Relaxed surfaces of Tl3Pd5 (C2/c)

Miller indices refer to the conventional cell with roughly a = 13.4 Å, b = 7.7 Å, c = 7.3 Å, beta = 128.5°. A slab's termination, or an adsorbate's site, needn't be the most stable one. Unless it was free, the lattice is the bulk crystal's, which may come from another functional.

A (100) slab (20 Pd and 12 Tl atoms), relaxed in r2SCAN:
32
Lattice="7.2401 0 0 0 7.7089 0 0 0 24.9577" pbc="T T F"
Tl 5.537 0.7 7.319
Pd 3.013 1.823 8.242
Pd 6.496 5.94 8.328
Tl 0.696 3.434 8.52
Tl 4.25 4.323 8.555
Pd 0.545 0.691 8.967
Pd 3.932 6.997 9.056
Pd 5.175 1.892 9.917
Pd 1.523 5.816 9.891
Pd 2.723 3.242 10.633
Pd 6.353 4.396 10.626
Tl 6.18 7.176 10.913
Tl 2.502 0.51 10.995
Pd 0.16 1.951 11.638
Pd 3.803 5.723 11.599
Tl 4.912 3.02 12.5
Tl 1.306 4.689 12.458
Pd 6.058 5.758 13.32
Pd 2.415 1.985 13.359
Tl 0.038 0.533 14.045
Tl 3.716 7.199 13.963
Pd 7.104 3.313 14.332
Pd 3.495 4.467 14.325
Pd 1.043 5.817 15.041
Pd 4.695 1.893 15.067
Pd 2.285 0.712 15.902
Pd 5.672 7.018 15.99
Tl 1.968 3.386 16.403
Tl 5.521 4.275 16.438
Pd 6.962 1.769 16.63
Pd 3.204 5.886 16.716
Tl 0.68 7.009 17.639

A (22-1) slab (40 Pd and 24 Tl atoms), relaxed in r2SCAN with the first 26 atoms held:
64
Lattice="7.7324 0 0 -3.8858 11.6201 0 0 0 27.2364" pbc="T T F"
Pd -3.217 10.013 11.315
Pd 1.931 11.412 11.547
Tl -0.497 9.957 11.558
Pd 3.247 1.192 11.856
Tl 0.511 1.139 12.078
Pd 5.8 2.584 12.119
Tl 3.357 4.028 12.16
Pd 0.622 3.975 12.382
Pd 5.784 5.375 12.691
Tl 0.479 6.831 12.679
Pd 3.2 6.774 12.922
Pd -1.954 8.176 13.236
Tl 2.906 9.579 13.478
Pd -1.941 10.978 13.758
Tl 4.83 0.756 14.038
Pd 1.958 2.159 14.28
Pd 4.537 3.561 14.594
Tl -0.476 3.504 14.837
Pd 1.952 4.96 14.826
Pd -0.618 6.36 15.135
Tl 4.379 6.307 15.357
Pd 1.936 7.751 15.398
Tl -0.507 9.196 15.439
Pd 4.49 9.143 15.661
Tl 0.501 0.378 15.958
Pd 1.92 10.543 15.97
Pd 6.006 0.723 7.366
Tl 0.733 2.177 7.436
Pd 5.846 3.471 7.902
Tl 3.449 4.839 8.118
Pd 0.679 4.908 8.127
Pd -1.897 6.257 8.391
Tl 0.477 7.688 8.583
Pd 3.26 7.607 8.652
Tl 3.364 10.384 8.78
Pd -1.895 9.051 8.984
Pd 0.604 10.452 9.065
Tl 4.224 1.637 9.267
Pd 1.866 0.209 9.475
Pd 6.985 1.562 9.73
Pd 1.907 3.024 9.929
Tl -0.944 4.431 10.253
Pd 1.941 5.827 10.451
Tl 4.842 7.202 10.799
Pd 1.923 8.62 10.976
Pd 3.25 0.286 16.207
Pd 5.811 1.715 16.535
Tl 2.894 3.111 16.714
Pd 5.771 4.5 17.058
Tl 0.943 5.916 17.252
Pd -1.909 7.318 17.559
Pd 0.745 8.889 17.892
Pd -1.884 10.111 18.071
Tl 3.45 8.695 18.284
Pd 3.257 11.502 18.39
Pd 1.917 1.261 18.544
Tl 0.524 11.538 18.758
Tl -0.471 2.626 18.933
Pd 4.475 2.696 18.864
Pd 1.899 4.049 19.116
Pd -0.685 5.384 19.362
Tl 4.271 5.484 19.381
Pd 1.851 6.838 19.585
Tl -0.766 8.095 20.058

A (010) slab (30 Pd and 18 Tl atoms), relaxed in r2SCAN:
48
Lattice="7.2401 0 0 -1.0224 10.5577 0 0 0 24.9755" pbc="T T F"
Tl 6.173 3.461 7.186
Tl 3.665 7.097 7.186
Pd 3.974 1.749 7.514
Pd 5.864 8.809 7.514
Tl 1.81 0 7.617
Pd 6.548 0.878 8.614
Pd 1.552 2.616 8.628
Pd 1.046 7.942 8.628
Pd 3.29 9.68 8.614
Pd 3.848 4.383 8.673
Pd 5.99 6.175 8.673
Tl 1.299 5.279 9.388
Pd 6.365 3.528 9.932
Pd 3.473 7.03 9.932
Tl 4.241 1.555 10.131
Tl 5.596 9.002 10.131
Tl 0.603 1.554 11.081
Pd 2.666 3.589 11.142
Pd -0.068 6.969 11.142
Tl 1.995 9.004 11.081
Tl 4.919 5.279 11.459
Pd 2.918 0.887 12.499
Pd 5.174 2.639 12.488
Pd 0.191 4.392 12.476
Pd 2.407 6.166 12.476
Pd 4.663 7.918 12.488
Pd -0.321 9.67 12.499
Tl 5.43 0 13.517
Pd 0.443 1.69 13.833
Pd 2.154 8.868 13.833
Tl 2.506 3.725 13.895
Tl 0.091 6.833 13.895
Tl 6.108 3.723 14.845
Tl 3.73 6.834 14.845
Pd 3.984 1.751 15.043
Pd 5.854 8.807 15.043
Tl 1.81 0 15.588
Pd 6.501 0.896 16.303
Pd 1.557 2.663 16.348
Pd 1.04 7.895 16.348
Pd 3.337 9.662 16.303
Pd 3.801 4.401 16.362
Pd 6.036 6.157 16.362
Tl 1.299 5.279 17.358
Pd 6.375 3.53 17.462
Pd 3.463 7.028 17.462
Tl 4.176 1.818 17.789
Tl 5.662 8.74 17.789

A (311) slab (50 Pd and 30 Tl atoms), relaxed in r2SCAN:
80
Lattice="10.5757 0 0 -4.9751 12.1358 0 0 0 24.7144" pbc="T T F"
Tl -2.128 7.165 7.286
Tl -0.014 11.294 7.436
Tl 6.559 2.894 7.469
Pd 1.286 3.067 7.579
Pd 3.19 7.194 7.688
Pd 4.033 1.787 7.831
Tl 5.197 9.019 7.807
Tl 1.213 0.372 7.912
Pd 9.385 1.96 7.924
Pd 0.659 5.818 7.907
Pd 5.917 5.906 7.878
Pd 2.441 9.835 7.857
Pd -2.634 9.859 7.93
Tl 3.477 4.545 8.018
Pd 8.547 4.628 8.186
Pd -0.005 8.601 8.17
Tl 3.385 11.952 9.304
Pd 6.957 7.835 9.689
Pd -1.665 11.832 9.687
Tl 0.056 3.901 9.848
Tl 1.719 7.447 9.949
Pd -4.317 10.585 10.008
Pd 2.527 2.502 10.053
Pd 7.862 2.527 10.112
Pd -0.931 6.528 10.088
Pd 4.427 6.535 10.132
Pd 1.004 10.535 10.087
Tl 5.211 1.556 10.322
Pd 3.648 9.387 10.346
Pd -0.111 1.195 10.442
Tl 6.872 5.164 10.408
Tl -1.445 9.246 10.618
Tl 3.447 4.523 11.769
Pd 7.085 0.391 11.898
Tl 1.794 0.073 12.025
Pd -1.624 4.419 12.044
Tl 5.652 8.608 12.051
Pd 4.716 11.237 12.282
Pd 1.022 3.18 12.357
Pd 6.31 3.18 12.357
Pd -2.436 7.239 12.353
Pd 2.929 7.26 12.432
Pd -0.495 11.258 12.362
Pd 3.668 1.942 12.671
Tl 0.25 6.288 12.689
Tl 1.993 9.889 12.664
Pd 5.535 5.97 12.816
Tl 9.173 1.838 12.946
Tl -1.486 9.25 14.096
Tl 5.748 1.197 14.306
Pd 2.155 5.166 14.272
Tl 7.409 4.805 14.392
Pd 3.997 9.11 14.369
Pd 4.758 3.834 14.603
Pd 6.64 7.962 14.627
Pd -2 11.968 14.626
Pd 3.218 11.962 14.582
Pd -0.483 3.859 14.661
Pd 1.386 7.911 14.707
Tl 5.926 11.05 14.765
Tl 1.988 2.46 14.867
Pd -1.266 6.664 15.028
Pd 0.688 10.662 15.025
Tl 4.26 6.545 15.411
Pd 4.072 1.733 16.528
Pd -2.926 9.896 16.545
Tl 9.143 1.816 16.696
Pd 1.385 0.542 16.807
Pd 6.702 0.455 16.836
Pd 3.234 4.401 16.79
Tl 0.831 5.989 16.802
Pd -0.297 8.637 16.785
Pd 8.587 4.574 16.883
Pd 5.204 8.662 16.857
Tl 2.448 9.478 16.907
Pd 4.455 11.302 17.027
Pd 0.758 3.294 17.135
Tl 6.06 3.467 17.246
Tl -2.917 7.202 17.278
Tl -0.803 11.332 17.428

A (20-1) slab (40 Pd and 24 Tl atoms), relaxed in r2SCAN with the first 26 atoms held:
64
Lattice="7.238 0 0 -0.9725 13.0498 0 0 0 26.8772" pbc="T T F"
Pd 4.581 2.119 11.334
Pd 0.476 8.644 11.334
Tl 2.005 6.399 11.612
Tl 5.138 12.924 11.612
Pd 2.087 3.59 11.879
Pd 5.22 10.115 11.879
Tl 2.169 0.781 12.146
Tl 5.302 7.306 12.146
Pd 6.831 5.061 12.424
Pd 2.726 11.586 12.424
Pd 7.064 2.202 12.92
Pd 2.959 8.727 12.92
Tl 4.441 3.876 13.439
Tl 0.336 10.401 13.439
Pd 4.814 0.787 13.957
Pd 0.709 7.312 13.957
Pd 2.338 2.234 14.453
Pd 5.471 8.759 14.453
Tl 0.976 4.584 14.731
Tl 4.109 11.109 14.731
Pd 5.718 5.874 14.998
Pd 1.612 12.399 14.998
Tl 0.088 0.639 15.265
Tl 3.221 7.164 15.265
Pd 5.964 2.989 15.544
Pd 1.859 9.514 15.544
Tl 0.341 5.528 7.227
Pd 0.665 2.708 7.912
Pd 3.82 9.19 7.959
Tl -0.051 12.987 8.333
Pd 5.428 4.115 8.372
Tl 4.084 6.523 8.365
Pd 1.419 10.653 8.364
Tl 3.25 2.421 8.803
Pd 1.586 7.72 8.796
Pd 5.765 1.222 8.93
Tl 6.389 9.149 8.905
Pd 4.938 11.481 9.249
Pd 2.024 4.854 9.316
Pd 6.611 6.37 9.803
Pd 2.516 12.855 9.805
Tl -0.22 3.281 10.385
Tl 2.906 9.786 10.391
Pd 0.218 11.515 10.816
Pd 4.371 4.995 10.87
Pd 3.464 4.431 16.012
Pd -0.617 10.984 16.059
Tl 3.863 1.29 16.485
Tl -0.225 7.825 16.496
Pd 1.28 2.974 17.077
Pd 4.4 9.518 17.073
Pd 1.492 0.177 17.619
Pd 4.584 6.505 17.569
Pd 6.271 1.545 17.938
Tl 2.049 10.936 17.967
Tl 6.218 4.328 18.054
Pd 2.201 8.101 18.078
Pd 3.795 3.054 18.478
Tl 2.201 5.309 18.524
Pd -0.323 9.585 18.54
Tl 5.429 11.904 18.55
Pd 4.05 0.219 18.928
Pd -0.122 6.771 18.96
Tl 4.689 8.306 19.67

A (10-1) slab (30 Pd and 18 Tl atoms), relaxed in r2SCAN with the first 16 atoms held:
48
Lattice="7.7089 0 0 0 10.6071 0 0 0 24.1548" pbc="T T F"
Pd 5.782 2.477 10.803
Tl 4.77 5.129 10.803
Pd 5.782 7.781 10.803
Tl 6.794 10.433 10.803
Tl 3.361 1.481 11.858
Tl 0.494 6.784 11.858
Pd 0.646 1.724 12.025
Pd 1.957 4.359 12.005
Pd 3.208 7.028 12.025
Pd 1.898 9.663 12.005
Pd 5.811 0.944 13.205
Pd 4.501 3.579 13.185
Pd 5.752 6.248 13.205
Pd 7.063 8.883 13.185
Tl 7.215 3.823 13.352
Tl 4.348 9.126 13.352
Tl 3.065 4.679 7.194
Tl 0.79 9.982 7.194
Pd 1.833 2.148 7.445
Pd 2.021 7.452 7.445
Tl 4.338 1.082 8.038
Tl 7.225 6.386 8.038
Pd 7.01 1.345 8.449
Pd 4.553 6.649 8.449
Pd 5.759 4.024 8.468
Pd 5.805 9.327 8.468
Pd 1.87 0.569 9.645
Pd 3.263 3.165 9.595
Pd 1.984 5.873 9.645
Pd 0.592 8.468 9.595
Tl 0.506 3.476 9.692
Tl 3.349 8.779 9.692
Tl 0.935 0.209 14.327
Pd 1.989 2.823 14.349
Tl 2.919 5.512 14.327
Pd 1.866 8.127 14.349
Pd 7.17 2.071 15.613
Pd 5.717 4.714 15.565
Pd 4.393 7.374 15.613
Pd 5.846 10.017 15.565
Tl 4.507 1.936 15.669
Tl 7.056 7.24 15.669
Pd 3.143 4.116 16.609
Pd 0.712 9.419 16.609
Pd 2.006 1.387 16.654
Pd 1.849 6.69 16.654
Tl 0.451 4.26 16.888
Tl 3.403 9.564 16.888

A (40-1) slab (40 Pd and 24 Tl atoms), relaxed in r2SCAN with the first 24 atoms held:
64
Lattice="7.7089 0 0 3.8545 11.6175 0 0 0 27.2832" pbc="T T F"
Pd 9.636 10.977 11.312
Pd 3.208 0.772 11.565
Tl 0.494 0.706 11.853
Pd 5.752 2.156 11.859
Tl 2.939 3.556 12.135
Pd 5.752 4.956 12.411
Tl 8.203 6.406 12.416
Pd 3.208 6.339 12.704
Pd 5.782 7.752 12.957
Pd 8.355 9.165 13.21
Tl 3.361 9.098 13.498
Pd 5.811 10.549 13.504
Tl 4.77 0.331 13.78
Pd 1.957 1.731 14.056
Tl 7.215 3.181 14.061
Pd 4.501 3.115 14.349
Pd 1.927 4.527 14.602
Pd 7.063 5.94 14.855
Tl 4.348 5.874 15.143
Pd 9.607 7.324 15.148
Tl 6.794 8.724 15.425
Pd 9.607 10.124 15.701
Tl 4.348 11.574 15.706
Pd 7.063 11.507 15.994
Tl 0.751 1.827 7.201
Tl 3.444 4.569 7.372
Pd 5.953 3.106 7.767
Pd 8.442 4.523 7.847
Pd 5.835 5.815 8.175
Pd 3.199 7.22 8.35
Tl 8.153 7.276 8.357
Pd 5.72 8.588 8.692
Tl 10.848 9.978 8.653
Tl 4.266 1.209 8.982
Pd 5.667 11.448 9.186
Pd 6.956 1.034 9.404
Pd 1.872 2.575 9.728
Pd 4.432 3.965 9.921
Tl 7.195 3.95 10.238
Pd 1.95 5.405 10.217
Tl 4.775 6.77 10.533
Pd 9.666 8.2 10.724
Tl 7.258 9.644 10.717
Pd 4.52 9.601 11.079
Pd 5.8 1.304 16.262
Pd 8.364 2.727 16.471
Tl 3.407 2.655 16.822
Pd 5.81 4.083 16.842
Tl 8.623 5.516 17.027
Tl 3.371 8.368 17.288
Pd 5.803 6.878 17.363
Pd 8.326 8.327 17.577
Pd 5.738 9.702 17.911
Pd 1.81 0.859 18.245
Pd 10.887 11.123 18.198
Tl 8.13 11.113 18.567
Tl 7.024 2.197 18.901
Pd 1.878 3.696 18.861
Tl 4.294 5.05 19.192
Pd 7.058 4.988 19.203
Pd 9.63 6.468 19.378
Pd 4.456 7.795 19.681
Pd 9.704 9.163 19.768
Tl 7.169 7.752 20.023

A (10-1) slab (60 Pd and 36 Tl atoms), relaxed in r2SCAN with the first 40 atoms held:
96
Lattice="10.6071 0 0 0 15.4179 0 0 0 25.2095" pbc="T T F"
Tl 10.433 0.915 10.803
Pd 2.477 1.927 10.803
Pd 7.781 1.927 10.803
Tl 5.129 2.939 10.803
Tl 10.433 8.624 10.803
Pd 2.477 9.636 10.803
Pd 7.781 9.636 10.803
Tl 5.129 10.648 10.803
Tl 1.481 4.348 11.858
Tl 6.784 7.215 11.858
Tl 1.481 12.057 11.858
Tl 6.784 14.924 11.858
Pd 7.028 4.501 12.025
Pd 4.359 5.752 12.005
Pd 9.663 5.811 12.005
Pd 1.724 7.063 12.025
Pd 7.028 12.209 12.025
Pd 4.359 13.461 12.005
Pd 9.663 13.52 12.005
Pd 1.724 14.772 12.025
Pd 8.883 0.646 13.185
Pd 0.944 1.898 13.205
Pd 6.248 1.957 13.205
Pd 3.579 3.208 13.185
Pd 8.883 8.355 13.185
Pd 0.944 9.607 13.205
Pd 6.248 9.666 13.205
Pd 3.579 10.917 13.185
Tl 3.823 0.494 13.352
Tl 9.126 3.361 13.352
Tl 3.823 8.203 13.352
Tl 9.126 11.069 13.352
Tl 5.478 4.77 14.406
Pd 2.826 5.782 14.406
Pd 8.13 5.782 14.406
Tl 0.174 6.794 14.406
Tl 5.478 12.479 14.406
Pd 2.826 13.491 14.406
Pd 8.13 13.491 14.406
Tl 0.174 14.502 14.406
Tl 4.653 12.355 7.185
Tl 9.959 14.637 7.188
Pd 7.44 13.388 7.434
Pd 2.129 13.596 7.442
Tl 6.34 0.468 7.99
Tl 1.05 11.092 8.025
Tl 1.084 3.407 8.296
Tl 6.395 8.169 8.314
Pd 6.626 10.882 8.45
Pd 1.324 0.695 8.453
Pd 3.979 1.895 8.499
Pd 9.29 1.932 8.489
Pd 6.575 3.108 8.541
Pd 1.269 8.445 8.538
Pd 3.989 9.634 8.488
Pd 9.288 9.675 8.504
Pd 3.234 4.445 9.592
Tl 8.707 4.448 9.567
Pd 5.912 5.716 9.63
Pd 0.609 5.849 9.631
Tl 3.406 7.115 9.561
Pd 8.544 7.118 9.591
Pd 3.153 12.144 9.582
Pd 5.871 13.43 9.645
Pd 8.447 14.847 9.576
Tl 8.763 12.1 9.701
Pd 0.562 13.56 9.651
Tl 3.461 14.889 9.703
Tl 7.146 8.238 15.507
Tl 1.844 11.027 15.509
Pd 2.063 0.591 15.619
Tl 7.202 0.594 15.648
Pd 9.998 1.86 15.578
Pd 4.695 1.993 15.579
Tl 1.9 3.261 15.643
Pd 7.373 3.264 15.618
Pd 2.16 8.28 15.633
Pd 10.045 9.566 15.559
Pd 4.736 9.697 15.564
Pd 7.454 10.982 15.628
Pd 4.032 4.601 16.669
Pd 1.317 5.777 16.721
Pd 6.628 5.814 16.71
Pd 1.319 13.451 16.706
Pd 6.619 13.493 16.721
Pd 9.339 14.682 16.671
Pd 9.283 7.014 16.757
Pd 3.981 12.245 16.76
Tl 9.523 4.302 16.913
Tl 4.212 14.958 16.896
Tl 4.267 7.241 17.219
Tl 9.558 12.035 17.184
Pd 8.478 9.531 17.768
Pd 3.167 9.738 17.776
Tl 0.648 8.49 18.022
Tl 5.954 10.771 18.025
